Relaxed structures: Sr on CdTe(110)

The contact is strained to fit the semiconductor's face, in one or more orientations, and the learned potential PET-MAD chose the terminations. DFT then relaxed each cell, with the semiconductor's middle held.

A periodic cell with two interfaces (Cd34Sr25Te39), relaxed in r2SCAN:
98
Lattice="4.6391 6.5606 0 -9.2781 6.5606 0 3.6053 0.7407 39.3428" pbc="T T T"
Cd 0 0 0
Te -2.32 1.64 0
Cd -4.639 6.561 0
Cd 0 6.561 0
Te -6.959 8.201 0
Te -2.32 8.201 0
Cd -2.319 3.28 2.32
Cd 2.32 3.28 2.32
Te -4.639 4.92 2.32
Te 0 4.92 2.32
Cd -2.319 9.841 2.32
Te -4.639 11.481 2.32
Cd -4.639 6.561 4.639
Cd 0 6.561 4.639
Cd 4.639 6.561 4.639
Te -6.959 8.201 4.639
Te -2.319 8.201 4.639
Te 2.32 8.201 4.639
Cd -2.187 9.831 6.831
Cd -2.097 3.312 6.932
Te -4.499 4.975 6.911
Te -4.596 11.458 6.9
Cd 2.176 3.352 6.962
Te 0.018 5.155 7.123
Sr -6.731 5.708 9.169
Te 2.541 8.314 9.342
Te -2.16 9.052 9.563
Te 2.339 2.3 9.688
Cd 3.832 5.613 9.674
Cd -3.566 6.562 9.741
Cd -1.583 4.495 10.38
Cd 1.271 4.941 10.962
Sr 0.231 8.168 11.635
Sr -4.551 9.737 11.861
Sr 0.051 1.165 11.966
Cd -4.079 4.928 11.983
Te -2.699 7.451 13.249
Te 1.874 3.336 13.681
Sr -1.103 4.658 13.811
Te -3.217 11.887 14.417
Te 2.426 8.125 14.48
Sr -4.607 5.758 15.453
Sr -2.2 8.989 15.931
Sr 0.725 1.557 16.078
Sr 3.027 5.159 16.056
Te -1.323 5.83 16.858
Te -5.244 8.551 17.056
Te -0.673 10.503 18.399
Cd 3.726 6.514 19.069
Sr -1.554 3.581 19.198
Sr -6.85 6.884 19.287
Sr 0.193 7.344 19.385
Cd 1.957 4.241 19.676
Sr -3.983 9.981 19.771
Te 1.703 9.138 22.023
Te -2.663 12.033 22.184
Sr 0.887 2.348 22.355
Cd -0.469 5.65 22.388
Sr 3.005 5.891 22.381
Sr -3.905 5.821 22.479
Sr -1.434 9.037 23.175
Te -5.047 8.787 23.778
Te 3.891 7.402 25.308
Sr -2.373 12.81 25.385
Te 0.271 11.001 25.544
Sr -1.127 4.222 25.67
Sr 3.165 4.114 26.294
Sr -3.377 7.753 26.593
Sr 0.859 7.832 26.582
Te -3.29 10.789 27.81
Te 3.072 1.331 28.055
Cd 0.747 5.117 28.201
Sr 4.726 7.191 28.92
Te 2.471 9.589 28.901
Sr -0.316 11.457 29.047
Cd -1.634 6.299 29.057
Cd 2.721 4.46 30.002
Cd -2.399 8.684 30.206
Cd -5.367 8.486 30.898
Sr 1.051 7.629 31.131
Cd 1.181 2.981 31.893
Te 3.988 6.345 32.06
Cd -3.623 10.379 32.154
Te -1.182 12.349 32.222
Te -0.882 5.447 32.435
Cd 1.209 11.24 33.027
Te 1.286 2.381 34.704
Cd -5.673 7.301 34.704
Cd -1.034 7.301 34.704
Cd 3.605 7.301 34.704
Te -3.353 8.942 34.704
Te 1.286 8.942 34.704
Cd 1.286 4.021 37.023
Te -1.034 5.661 37.023
Te 3.605 5.661 37.023
Cd -3.353 10.582 37.023
Cd 1.286 10.582 37.023
Te -1.034 12.222 37.023
